Relaxed structures: R-3m KNdS2(10-14) on Fd-3m Si(110)

4 cells of KNdS2(10-14) on 7 of Si(110), with [12-3-1] along [1-11]; the film is strained by +3.9% and −3.6% in the plane and +0.4% along its normal. The learned potential PET-MAD placed the film on the substrate, for up to three pairs of terminations. DFT then relaxed up to 6 Å on each side of the interface, with the rest of the substrate held and the rest of the film rigid, and the same atoms of each slab alone.

The interface (14 H, 24 K, 24 Nd, 48 S and 168 Si atoms), relaxed in r2SCAN+rVV10:
278
Lattice="-7.6806 5.431 0 -11.5209 -10.862 0 0 0 56" pbc="T T F"
H -11.513 -8.639 7.585
H -17.27 -6.281 7.585
H -13.43 -6.282 7.585
H -9.589 -6.282 7.585
H -15.353 -3.208 7.585
H -11.513 -3.208 7.585
H -7.673 -3.208 7.585
H -3.832 -3.208 7.585
H -13.43 -0.85 7.585
H -9.589 -0.851 7.585
H -5.749 -0.85 7.585
H -1.909 -0.85 7.585
H -7.673 2.223 7.585
H -3.832 2.223 7.585
Si -11.513 -9.507 8.801
Si -17.274 -5.411 8.8
Si -13.434 -5.411 8.8
Si -9.593 -5.411 8.8
Si -5.753 -5.411 8.8
Si -15.353 -4.076 8.801
Si -11.513 -4.076 8.801
Si -7.672 -4.076 8.801
Si -9.593 0.02 8.8
Si -5.753 0.02 8.8
Si -1.913 0.02 8.8
Si -11.513 1.355 8.801
Si -7.672 1.355 8.801
Si -3.832 1.355 8.801
Si -15.355 -8.139 10.701
Si -11.515 -8.139 10.701
Si -17.275 -6.785 10.699
Si -13.434 -6.785 10.699
Si -9.594 -6.785 10.699
Si -15.355 -2.708 10.701
Si -11.515 -2.708 10.701
Si -7.675 -2.708 10.701
Si -3.834 -2.708 10.701
Si -13.434 -1.354 10.699
Si -9.594 -1.354 10.699
Si -5.754 -1.354 10.699
Si -1.913 -1.354 10.699
Si -7.675 2.723 10.701
Si -11.517 -9.503 12.613
Si -17.279 -5.427 12.615
Si -13.439 -5.427 12.615
Si -9.598 -5.427 12.615
Si -5.758 -5.427 12.615
Si -15.357 -4.072 12.613
Si -11.517 -4.072 12.613
Si -7.677 -4.072 12.613
Si -9.598 0.004 12.615
Si -5.758 0.004 12.615
Si -1.918 0.004 12.615
Si -11.517 1.359 12.613
Si -7.677 1.359 12.613
Si -3.836 1.359 12.613
Si -11.521 -8.146 14.528
Si -13.441 -6.789 14.528
Si -9.601 -6.789 14.528
Si -15.361 -2.715 14.528
Si -11.521 -2.715 14.528
Si -7.681 -2.716 14.528
Si -3.84 -2.716 14.528
Si -13.441 -1.358 14.528
Si -9.601 -1.358 14.528
Si -5.76 -1.358 14.528
Si -1.92 -1.358 14.528
Si -7.681 2.716 14.528
Si -3.84 2.716 14.528
Si -5.76 4.073 14.528
Si -11.521 -9.504 16.448
Si -17.281 -5.431 16.448
Si -13.441 -5.431 16.448
Si -9.601 -5.431 16.448
Si -5.76 -5.431 16.448
Si -15.361 -4.073 16.448
Si -11.521 -4.073 16.448
Si -7.681 -4.073 16.448
Si -9.601 0 16.448
Si -5.76 0 16.448
Si -1.92 0 16.448
Si -11.521 1.358 16.448
Si -7.681 1.358 16.448
Si -3.84 1.358 16.448
Si -11.521 -8.146 18.368
Si -13.441 -6.789 18.368
Si -9.601 -6.789 18.368
Si -15.361 -2.715 18.368
Si -11.521 -2.715 18.368
Si -7.681 -2.716 18.368
Si -3.84 -2.716 18.368
Si -13.441 -1.358 18.368
Si -9.601 -1.358 18.368
Si -5.76 -1.358 18.368
Si -1.92 -1.358 18.368
Si -7.681 2.716 18.368
Si -3.84 2.716 18.368
Si -5.76 4.073 18.368
Si -11.521 -9.504 20.288
Si -17.281 -5.431 20.288
Si -13.441 -5.431 20.288
Si -9.601 -5.431 20.288
Si -5.76 -5.431 20.288
Si -15.361 -4.073 20.288
Si -11.521 -4.073 20.288
Si -7.681 -4.073 20.288
Si -9.601 0 20.288
Si -5.76 0 20.288
Si -1.92 0 20.288
Si -11.521 1.358 20.288
Si -7.681 1.358 20.288
Si -3.84 1.358 20.288
Si -11.521 -8.146 22.208
Si -13.441 -6.789 22.208
Si -9.601 -6.789 22.208
Si -15.361 -2.715 22.208
Si -11.521 -2.715 22.208
Si -7.681 -2.716 22.208
Si -3.84 -2.716 22.208
Si -13.441 -1.358 22.208
Si -9.601 -1.358 22.208
Si -5.76 -1.358 22.208
Si -1.92 -1.358 22.208
Si -7.681 2.716 22.208
Si -3.84 2.716 22.208
Si -5.76 4.073 22.208
Si -11.521 -9.504 24.129
Si -17.281 -5.431 24.129
Si -13.441 -5.431 24.129
Si -9.601 -5.431 24.129
Si -5.76 -5.431 24.129
Si -15.361 -4.073 24.129
Si -11.521 -4.073 24.129
Si -7.681 -4.073 24.129
Si -9.601 0 24.129
Si -5.76 0 24.129
Si -1.92 0 24.129
Si -11.521 1.358 24.129
Si -7.681 1.358 24.129
Si -3.84 1.358 24.129
Si -11.533 -8.109 26.02
Si -13.461 -6.786 26.037
Si -15.356 -2.694 26.05
Si -3.859 -2.698 26.025
Si -13.422 -1.368 26.05
Si -5.747 4.058 26.013
Si -9.604 -6.776 26.055
Si -11.504 -2.736 26.07
Si -7.667 -2.739 26.064
Si -9.577 -1.381 26.06
Si -1.93 -1.353 26.055
Si -5.771 -1.333 26.127
Si -7.672 2.725 26.059
Si -3.843 2.693 26.08
Si -17.29 -5.367 27.835
Si -11.541 -9.541 27.9
Si -13.459 -5.418 27.93
Si -9.603 0.107 27.933
Si -11.538 1.375 27.917
Si -9.638 -5.49 28.019
Si -5.767 -5.424 27.96
Si -15.358 -4.067 27.962
Si -11.544 -4.081 28.004
Si -7.72 -4.126 27.962
Si -1.942 0 27.975
Si -7.625 1.351 28.027
Si -3.853 1.365 28.055
Si -5.715 -0.038 28.171
Si -9.556 -1.695 29.348
Si -11.405 -7.826 29.425
Si -7.635 3.252 29.378
Si -15.41 -7.929 29.814
Si -13.447 -1.388 29.849
Si -13.366 -6.694 29.871
Si -17.236 -6.461 29.873
Si -3.637 -2.905 29.899
Si -15.358 -2.788 29.93
Si -7.651 -2.818 29.887
Si -11.489 -2.806 29.983
Si -5.614 -1.656 29.971
Si -1.964 -1.223 29.988
Si -9.512 -6.677 30.079
K -7.934 0.605 31.712
S -6.19 -5.695 31.753
S -15.112 -3.951 31.87
S -4.438 2.344 31.941
S -5.563 -1.31 32.227
K -8.899 -3.818 32.59
Nd -3.014 0.007 32.629
Nd -13.88 -6.648 32.749
Nd -12.659 -2.662 32.745
Nd -11.797 1.44 32.702
K -6.845 4.659 32.828
S -12.431 -9.041 33.046
K -9.718 -7.624 33.026
S -10.417 -0.956 33.058
S -9.451 2.944 33.141
S -11.576 -5.179 33.168
S -3.365 0.112 35.504
S -14.038 -6.665 35.642
S -4.385 -3.939 35.581
S -12.987 -2.564 35.594
K -6.333 -1.585 35.617
K -5.398 2.367 35.828
Nd -12.566 -9.09 35.867
K -7.213 -5.671 35.935
Nd -11.619 -5.016 35.903
Nd -10.562 -0.931 35.854
Nd -9.666 3.109 35.88
K -15.897 -4.319 35.95
S -9.205 -3.4 36.031
S -7.251 4.797 36.042
S -10.16 -7.443 36.082
S -8.228 0.704 36.094
S -12.545 -9.106 38.727
S -11.585 -5.032 38.727
S -10.625 -0.959 38.727
S -9.665 3.114 38.727
Nd -10.115 -7.402 38.899
K -14.437 -6.723 38.898
K -4.836 -4.007 38.898
Nd -9.155 -3.329 38.899
K -13.477 -2.649 38.898
K -3.876 0.066 38.898
Nd -8.195 0.745 38.899
Nd -7.235 4.818 38.899
S -7.683 -5.696 39.07
S -16.323 -4.338 39.07
S -6.722 -1.622 39.07
S -5.762 2.451 39.07
S -10.095 -7.378 41.752
S -9.135 -3.305 41.752
S -8.175 0.768 41.752
S -7.215 4.841 41.752
K -12.947 -9.069 41.923
Nd -7.665 -5.675 41.925
K -11.987 -4.996 41.923
Nd -16.305 -4.317 41.925
Nd -6.705 -1.602 41.925
K -11.027 -0.922 41.923
Nd -5.745 2.472 41.925
K -10.067 3.151 41.923
S -14.833 -6.684 42.096
S -5.232 -3.969 42.096
S -13.873 -2.611 42.096
S -4.272 0.105 42.096
S -7.559 -5.637 44.85
S -16.2 -4.279 44.85
S -6.599 -1.563 44.85
S -5.639 2.51 44.85
K -10.423 -7.393 45.004
Nd -14.769 -6.699 45.021
Nd -5.168 -3.983 45.021
K -9.463 -3.32 45.004
Nd -13.809 -2.625 45.021
Nd -4.208 0.09 45.021
K -8.503 0.754 45.004
K -7.543 4.827 45.004
S -13.286 -9.127 45.123
S -12.326 -5.054 45.123
S -2.725 -2.338 45.123
S -11.366 -0.981 45.123
Nd -13.103 -9.139 47.934
S -14.592 -6.704 47.892
Nd -12.143 -5.066 47.934
S -4.991 -3.988 47.892
S -13.632 -2.63 47.892
Nd -2.542 -2.35 47.934
Nd -11.182 -0.993 47.934
S -4.031 0.085 47.892
K -7.929 -5.732 48.13
K -16.57 -4.374 48.13
K -6.969 -1.658 48.13
K -6.009 2.415 48.13
S -10.83 -7.48 48.188
S -9.87 -3.407 48.188
S -8.91 0.667 48.188
S -7.95 4.74 48.188

The strained slab of R-3m KNdS2(10-14) alone (24 K, 24 Nd and 48 S atoms), relaxed in r2SCAN+rVV10:
96
Lattice="-7.6806 5.431 0 -11.5209 -10.862 0 0 0 28.8" pbc="T T F"
K -9.651 -7.398 6.703
K -18.29 -6.038 6.702
S -6.69 -5.64 6.71
S -15.331 -4.282 6.709
K -8.689 -3.323 6.703
S -5.73 -1.567 6.71
K -7.73 0.75 6.703
S -4.77 2.506 6.71
S -12.594 -9.132 7.007
Nd -14.051 -6.701 7.036
S -11.634 -5.059 7.007
Nd -4.451 -3.986 7.036
Nd -13.091 -2.628 7.036
S -10.674 -0.985 7.007
Nd -3.491 0.088 7.037
S -9.714 3.088 7.007
Nd -12.416 -9.133 9.844
S -13.872 -6.702 9.763
Nd -11.456 -5.059 9.844
S -4.271 -3.986 9.763
S -12.912 -2.629 9.763
Nd -10.496 -0.986 9.844
S -3.311 0.087 9.763
Nd -9.536 3.087 9.844
K -7.193 -5.731 9.86
K -15.834 -4.374 9.859
K -6.234 -1.658 9.86
K -5.274 2.415 9.859
S -10.067 -7.478 10.015
S -9.107 -3.405 10.015
S -8.147 0.668 10.015
S -7.187 4.742 10.015
S -12.415 -9.146 12.713
S -11.454 -5.072 12.713
S -10.494 -0.999 12.713
S -9.534 3.074 12.713
Nd -9.984 -7.442 12.885
K -14.306 -6.763 12.884
K -4.706 -4.047 12.884
Nd -9.024 -3.369 12.885
K -13.346 -2.689 12.884
K -3.746 0.026 12.884
Nd -8.064 0.705 12.885
Nd -7.104 4.778 12.885
S -7.552 -5.736 13.056
S -16.193 -4.378 13.056
S -6.592 -1.662 13.056
S -5.632 2.411 13.056
S -9.964 -7.418 15.738
S -9.004 -3.345 15.738
S -8.044 0.728 15.738
S -7.084 4.801 15.738
K -12.816 -9.109 15.91
Nd -7.534 -5.715 15.911
K -11.856 -5.036 15.91
Nd -16.175 -4.357 15.911
Nd -6.574 -1.642 15.911
K -10.896 -0.962 15.91
Nd -5.614 2.432 15.911
K -9.936 3.111 15.91
S -14.702 -6.724 16.081
S -5.102 -4.008 16.081
S -13.742 -2.651 16.081
S -4.142 0.065 16.081
S -7.429 -5.677 18.836
S -16.07 -4.319 18.836
S -6.469 -1.603 18.836
S -5.509 2.47 18.836
K -10.292 -7.433 18.99
Nd -14.639 -6.739 19.007
Nd -5.038 -4.023 19.007
K -9.332 -3.36 18.99
Nd -13.678 -2.665 19.007
Nd -4.078 0.05 19.007
K -8.372 0.714 18.99
K -7.412 4.787 18.99
S -13.155 -9.167 19.109
S -12.195 -5.094 19.109
S -2.594 -2.378 19.109
S -11.235 -1.021 19.109
Nd -12.972 -9.179 21.92
S -14.461 -6.744 21.879
Nd -12.012 -5.106 21.92
S -4.861 -4.028 21.879
S -13.501 -2.67 21.879
Nd -11.052 -1.033 21.92
S -3.9 0.045 21.879
Nd -10.092 3.041 21.92
K -7.798 -5.772 22.116
K -16.439 -4.414 22.116
K -6.838 -1.698 22.116
K -5.878 2.375 22.116
S -10.699 -7.52 22.174
S -9.739 -3.446 22.174
S -8.779 0.627 22.174
S -7.819 4.7 22.174
